Relaxed surfaces of PdGe6In14S28 (P-1)

Miller indices refer to the conventional cell with roughly a = 10.1 Å, b = 11.0 Å, c = 12.6 Å, alpha = 96.8°, beta = 113.8°, gamma = 111.8°. A slab's termination, or an adsorbate's site, needn't be the most stable one. Unless it was free, the lattice is the bulk crystal's, which may come from another functional.

A (001) slab (6 Ge, 14 In, 1 Pd and 28 S atoms), relaxed in r2SCAN with the first 19 atoms held:
49
Lattice="10.148 0 0 -4.1414 10.2202 0 0 0 25.0669" pbc="T T F"
S 6.851 1.836 10.625
Ge 8.16 4.614 10.676
S -0.97 6.816 10.917
In -2.394 8.977 11.062
In 8.504 0.181 11.417
S 0.619 1.189 11.77
S 2.504 6.058 11.909
S 3.759 0.018 12.323
Ge 5.257 2.765 12.274
S 6.268 4.971 12.312
In 1.299 8.306 12.586
In 4.705 7.005 12.724
S -0.604 3.999 13.506
S -3.188 8.172 13.451
S 3.481 9.321 13.483
Ge 2.108 0.737 13.976
In 1.633 5.09 14.014
In -1.766 6.203 13.98
S 2.968 3.063 14.561
S 5.078 2.16 7.359
S 9.196 1.087 7.91
In 7.424 2.651 8.114
S 2.824 6.11 8.055
Ge 3.634 8.353 8.397
S 6.873 5.042 8.599
In 4.457 4.333 8.661
S -1.874 10.128 8.813
S 0.108 4.327 8.851
In 0.904 2.034 9.375
Pd 0.916 6.418 9.44
In 4.514 0.777 9.481
S 1.662 8.714 9.83
S 5.157 8.239 10.36
S 3.52 3.005 10.514
S 0.49 7.311 14.833
S 6.582 2.383 14.947
S 3.769 6.251 15.373
Ge 4.868 9.231 15.793
In -1.247 3.376 15.923
S -0.248 1.071 16.001
In 5.335 4.345 15.991
S 3.11 0.075 16.349
S 7.527 5.546 16.318
In 5.394 0.958 16.593
In 2.272 2.4 16.931
Ge 1.991 7.095 16.859
S 2.869 9.359 17.152
S 0.668 4.147 17.396
S 4.596 2.979 17.976

A (102) slab (18 Ge, 42 In, 3 Pd and 84 S atoms), relaxed in r2SCAN with the first 49 atoms held:
147
Lattice="11.0274 0 0 -4.9017 27.1431 0 0 0 24.689" pbc="T T F"
S 1.555 14.457 10.935
S 2.939 6.98 11.117
S 6.423 21.306 11.077
S 10.047 2.135 11.233
S 3.976 2.438 11.246
S 9.493 6.024 11.246
S 1.002 18.285 11.221
S 5.668 25.381 11.166
S 8.485 9.733 11.316
S 2.416 10.911 11.254
S 7.745 13.72 11.317
S 7.227 17.506 11.333
In -0.804 14.139 11.652
In -1.999 21.853 11.667
S -0.143 26.31 11.692
In -0.006 10.254 11.828
S 0.473 22.645 11.77
In -2.681 25.787 11.762
In 1.533 2.495 11.853
In -1.377 18.069 11.913
Ge 5.023 4.933 12.068
In 0.785 6.463 12.207
Ge 4.399 8.675 12.177
Pd 5.72 1.287 12.344
Ge 3.702 12.728 12.263
Ge 2.835 16.989 12.426
Ge 2.138 21.042 12.512
In 5.753 23.254 12.482
Ge 1.514 24.784 12.621
In 9.906 0.079 12.836
In 7.915 11.648 12.776
In 9.219 3.93 12.927
S 6.064 7.071 12.919
In 6.544 19.463 12.861
S 6.681 3.407 12.997
In 8.537 7.864 13.022
In 7.342 15.578 13.037
S 7.463 0.136 13.443
S -0.69 12.211 13.356
S -1.207 15.996 13.372
S 4.121 18.805 13.435
S -1.947 19.984 13.373
S -2.955 23.693 13.443
S 1.393 0.438 13.456
S 0.87 4.336 13.523
S 5.536 11.431 13.468
S 0.115 8.41 13.612
S 3.598 22.737 13.572
S 4.983 15.26 13.754
S 4.481 2.931 7.37
S 5.903 19.612 7.443
S 3.765 7.002 7.455
S 3.057 10.826 7.51
S 7.703 11.26 7.482
S 2.344 14.692 7.516
S 6.783 15.496 7.538
S 1.564 18.44 7.532
S 4.742 26.933 7.531
S 0.738 22.398 7.605
S 0.09 26.2 7.602
S 5.292 23.229 7.657
S 8.459 7.809 7.809
S 9.082 4.096 7.895
In 2.488 26.614 8.334
In 6.808 3.312 8.37
In 6.115 7.39 8.439
In 5.406 11.205 8.363
Ge 6.856 21.49 8.365
In 3.06 22.788 8.43
Pd -1.623 9.927 8.541
In 4.589 15.148 8.482
In 3.84 18.973 8.474
Ge 6.255 25.475 8.546
In 3.515 4.833 8.734
Ge 8.488 13.37 8.675
Ge -3.089 17.22 8.674
Ge -0.27 2.424 8.811
Ge -0.98 6.243 8.785
In 4.171 0.971 9.105
In 2.716 8.826 9.096
In 2.03 12.626 9.103
In 0.662 20.247 9.054
S -0.562 11.967 9.192
In 1.301 16.447 9.207
In 0.041 24.235 9.267
S -1.198 15.826 9.353
S 0.201 8.763 9.572
S 1.798 0.404 9.792
S 6.793 1.353 9.808
S 1.326 4.246 9.76
S 5.907 5.241 9.761
S -1.618 20.009 9.808
S 5.323 9.21 9.889
S 4.752 13.061 9.873
S 2.485 24.702 9.935
S 3.977 17.02 10.004
S 3.036 20.837 9.963
S -2.276 23.871 10.017
S 8.813 5.846 14.672
S 3.502 8.879 14.726
S 2.56 12.697 14.685
S 4.053 5.015 14.754
S 1.785 16.655 14.816
S 1.215 20.507 14.8
S 4.646 1.221 14.881
S 9.642 2.17 14.897
S 8.156 9.708 14.881
S 0.631 24.476 14.928
S 5.211 25.47 14.929
S 6.337 20.954 15.117
S 7.736 13.891 15.336
In 6.497 5.482 15.422
In 5.237 13.27 15.482
S 7.1 17.75 15.497
In 7.268 1.603 15.584
In 5.876 9.47 15.635
In 4.508 17.091 15.586
In 3.822 20.891 15.593
Ge 0.682 0.149 15.878
Ge -3.509 23.474 15.904
Ge -1.401 12.497 16.015
Ge -1.95 16.347 16.014
In 3.023 24.884 15.955
Ge 0.282 4.242 16.143
Pd -2.867 19.79 16.148
In 2.698 10.744 16.215
In 1.948 14.569 16.207
In 3.478 6.929 16.259
Ge -0.319 8.227 16.324
In 1.131 18.511 16.326
In 0.423 22.327 16.25
In -0.271 26.405 16.319
In 4.05 3.102 16.355
S -2.545 25.62 16.794
S -1.921 21.907 16.88
S 1.246 6.488 17.032
S 6.447 3.517 17.087
S 5.8 7.318 17.084
S 1.796 2.784 17.158
S 0.635 10.105 17.246
S 4.974 11.277 17.157
S -0.245 14.221 17.151
S 4.194 15.025 17.173
S -1.165 18.457 17.207
S 3.48 18.891 17.179
S 2.773 22.714 17.234
S 2.057 26.786 17.319

A (001) slab (6 Ge, 14 In, 1 Pd and 28 S atoms), relaxed in r2SCAN with the first 19 atoms held:
49
Lattice="10.148 0 0 -4.1414 10.2202 0 0 0 24.9394" pbc="T T F"
In 7.684 2.711 10.523
In 4.293 4.135 10.878
S 2.869 6.296 11.023
S 9.337 1.056 11.315
Ge 3.887 8.498 11.264
S 6.797 4.855 11.58
S -1.809 10.107 11.79
S 0.219 4.379 11.924
In 4.727 0.706 12.437
In 1.314 2.186 12.503
Pd 0.949 6.556 12.47
S 1.68 8.733 13.015
S 3.708 3.005 13.149
S 5.25 8.258 13.36
S 6.851 1.836 13.624
Ge 8.16 4.614 13.676
S -0.97 6.816 13.916
In -2.394 8.977 14.061
In 8.504 0.181 14.416
S 1.358 5.977 7.246
S -1.171 9.981 7.752
Ge 3.958 1.858 8.048
In 0.503 8.249 8.195
S 8.463 3.818 8.43
S 5.114 5.001 8.414
In 3.452 6.777 8.407
S 2.785 9.107 8.452
In 0.49 4.722 9.299
In 7.276 6.038 9.359
Ge 0.901 0.067 9.655
S 2.314 2.874 9.657
S 5.884 8.146 9.747
S -0.651 7.003 10.028
S 5.408 1.674 10.149
S 0.632 1.218 14.79
S 2.55 6.109 14.912
S 6.163 4.966 15.192
S 3.726 0.018 15.283
Ge 5.139 2.825 15.284
In 4.771 7.074 15.58
In 1.409 8.39 15.641
S -0.886 4.006 16.487
In -1.554 6.335 16.533
S -3.215 8.111 16.525
S 3.584 9.295 16.51
In 1.396 4.864 16.744
Ge 2.082 1.034 16.891
S 3.069 3.132 17.187
S 0.541 7.135 17.693

A (011) slab (12 Ge, 28 In, 2 Pd and 56 S atoms), relaxed in r2SCAN with the first 48 atoms held:
98
Lattice="10.148 0 0 0.9159 17.6304 0 0 0 28.8373" pbc="T T F"
In 0.585 1.928 11.608
In 2.549 12.142 11.616
In 6.607 7.058 11.708
In 8.67 17.023 11.687
In 5.621 14.445 11.781
In 9.671 9.573 11.906
In 9.298 13.039 12.275
In 3.2 8.167 12.401
In 10.299 5.59 12.494
In 2.215 15.555 12.474
In 7.32 3.054 12.573
In 6.272 10.47 12.566
In 4.362 0.295 12.844
S 7.875 14.917 13.072
S 2.71 2.086 13.24
S 4.938 12.403 13.383
S 6.226 5.137 13.469
S 2.656 5.724 13.49
S 1.376 13.361 13.529
S 10.682 17.239 13.458
S 9.714 3.3 13.586
S 5.401 8.411 13.626
S 8.51 11.016 13.638
S 6.625 0.871 13.744
S 4.397 15.801 13.805
S 8.875 7.202 13.941
S 1.637 9.515 13.978
Ge 4.018 4.243 14.993
Ge 1.115 1.802 15.111
Pd 6.956 6.515 15.24
Ge 9.03 16.786 15.202
Ge 5.798 13.875 15.278
Ge 2.649 11.229 15.369
Ge 9.894 8.788 15.487
S 2.127 3.516 16.501
S 5.037 5.828 16.539
S 7.287 12.159 16.736
S 10.431 14.86 16.675
S 5.402 2.015 16.842
S 8.511 4.62 16.853
S 4.198 9.731 16.893
S 1.108 7.307 16.989
S 7.686 7.893 17.011
S 4.146 13.422 17.022
S 3.304 17.3 16.95
S 8.974 0.627 17.096
S 1.054 10.944 17.24
S 6.953 15.744 17.408
S 0.833 14.836 7.217
S 3.43 16.77 7.605
Ge 9.236 15.765 8.072
Ge 3.478 0.53 9.003
Pd 1.632 16.174 8.966
Ge 10.229 5.975 9.331
Ge 5.959 10.908 9.375
S 1.385 4.196 10.387
S 4.426 6.841 10.441
S 10.035 15.349 10.369
S 6.966 12.644 10.458
S 7.478 9.167 10.577
S 10.478 11.543 10.563
S 3.38 14.231 10.58
S 8.429 1.665 10.658
S 8.393 5.422 10.735
S 6.157 16.81 10.733
S 2.648 17.551 10.659
S 3.988 10.278 10.841
S 5.221 2.826 11.076
S 0.938 7.668 11.069
In 3.727 4.665 11.379
In 3.573 7.41 17.701
In 2.477 15.136 17.698
In 9.5 12.675 17.822
In 7.64 2.531 17.889
In 4.681 0.049 18.202
In 0.482 4.851 18.2
In 6.626 9.962 18.179
In 4.097 3.413 18.508
In 6.334 13.544 18.642
In 7.307 6.037 18.742
In 3.16 10.939 18.788
In 9.252 16.175 18.758
In 1.117 0.738 18.888
In 10.172 8.41 19.066
S 2.808 5.447 19.383
S 8.711 10.298 19.547
S 5.429 7.743 19.618
S 9.946 2.675 19.765
S 6.391 3.873 19.823
S 8.621 13.871 19.842
S 3.384 1.409 19.916
S 5.254 11.628 19.939
S 1.495 16.107 19.867
S 6.983 0.328 20.068
S 9.44 6.264 20.088
S 2.22 9.05 20.268
Ge 7.895 2.194 21.101
Ge 3.612 7.213 21.054

A (010) slab (12 Ge, 28 In, 2 Pd and 56 S atoms), relaxed in r2SCAN with the first 62 atoms held:
98
Lattice="10.148 0 0 5.0572 11.4666 0 0 0 35.244" pbc="T T F"
S 9.51 10.092 11.647
In 8.722 7.652 11.673
S 7.926 4.554 12.072
S 1.177 0.066 12.186
S 4.452 5.736 12.473
In 5.323 8.04 12.718
Pd 6.007 3.266 12.78
In 11.748 9.958 12.842
S 7.562 0.796 13.087
S 10.836 6.465 13.373
S 4.087 1.978 13.488
S 7.56 7.907 13.913
In 8.349 10.346 13.886
In 9.762 0.326 14.245
Ge 8.945 5.029 14.234
S 14.137 9.206 14.463
S 10.307 2.966 14.677
S 6.737 3.444 15.017
S 10.575 9.925 15.111
In 6.356 0.872 15.434
Ge 11.848 7.134 15.477
S 1.869 0.01 15.583
In 2.663 2.531 15.582
S 3.248 5.044 15.928
S 8.538 0.347 16.682
In 5.643 4.693 16.91
S 10.253 5.868 16.884
Ge 4.848 9.394 16.854
In 9.42 2.65 17.045
S 6.338 7.16 17.13
S 4.675 1.739 17.181
S 1.534 2.637 18.114
S 13.345 8.058 18.063
In 8.6 7.147 18.199
In 12.377 5.104 18.334
Ge 3.024 0.403 18.39
S 7.767 3.929 18.36
S 9.482 9.45 18.562
S 4.624 4.753 19.316
In 5.208 7.266 19.662
S 6.003 9.787 19.661
Ge 6.172 2.663 19.767
In 11.664 8.925 19.81
S 12.503 11.338 20.133
S 11.283 6.353 20.227
S 7.713 6.831 20.567
S 3.883 0.592 20.781
Ge 9.075 4.768 21.009
In 8.258 9.471 20.999
S 10.46 1.891 21.331
In 14.729 10.918 21.358
S 3.785 7.819 21.756
S 7.184 3.332 21.871
S 10.458 9.002 22.157
In 11.329 11.305 22.402
In 2.549 1.758 22.526
Pd 12.013 6.532 22.464
S 3.42 4.061 22.771
S 6.695 9.731 23.058
S 10.094 5.244 23.172
In 9.298 2.145 23.571
S 13.567 11.172 23.597
S 4.298 2.173 7.377
S 10.586 3.84 7.629
Ge 9.537 5.929 7.661
S 7.459 4.751 8.431
In 2.808 3.767 8.517
In 6.374 2.329 8.656
S 3.483 6.117 8.912
S 8.508 1.311 9.417
S 10.161 6.416 10.023
In 9.348 3.628 10.054
In 5.671 5.68 10.11
Ge 4.839 10.697 10.222
S 6.56 8.029 10.408
S 5.182 3.169 10.637
S 1.688 3.432 10.91
S 13.416 9.132 11.131
Ge 3.093 1.453 11.329
In 12.423 6.001 11.26
Ge 4.779 8.344 23.915
In 5.597 3.797 23.984
S 4.604 0.666 24.113
S 6.184 6.365 24.334
S 12.838 6.628 24.607
S 1.312 1.769 24.836
Ge 8.09 10.567 25.022
In 2.201 4.117 25.134
S 7.859 3.381 25.221
In 8.672 6.169 25.19
S 9.512 8.486 25.827
S 4.389 3.68 26.332
In 11.646 7.468 26.587
In 5.064 6.031 26.727
S 10.56 5.047 26.813
Ge 8.483 3.868 27.583
S 7.434 5.958 27.615
S 3.574 7.625 27.867
